Relaxed structures: Y3TlZnP4

Hydrostatic pressure was applied to Y3TlZnP4. The atoms and the lattice relaxed at each pressure.

Y3TlZnP4 (P-43m), at 1 GPa, relaxed in PBE:
{"group": "P-43m", "cell": {"a": 6.436}, "sites": [["P", "4e", 0.2238, 0.2238, 0.2238], ["Tl", "1b", 0.5, 0.5, 0.5], ["Y", "3d", 0, 0, 0.5], ["Zn", "1a", 0, 0, 0]]}

Y3TlZnP4 (P-43m), at 2 GPa, relaxed in PBE:
{"group": "P-43m", "cell": {"a": 6.388}, "sites": [["P", "4e", 0.2254, 0.2254, 0.2254], ["Tl", "1b", 0.5, 0.5, 0.5], ["Y", "3d", 0, 0, 0.5], ["Zn", "1a", 0, 0, 0]]}

Y3TlZnP4 (P-43m), at 3 GPa, relaxed in PBE:
{"group": "P-43m", "cell": {"a": 6.344}, "sites": [["P", "4e", 0.227, 0.227, 0.227], ["Tl", "1b", 0.5, 0.5, 0.5], ["Y", "3d", 0, 0, 0.5], ["Zn", "1a", 0, 0, 0]]}
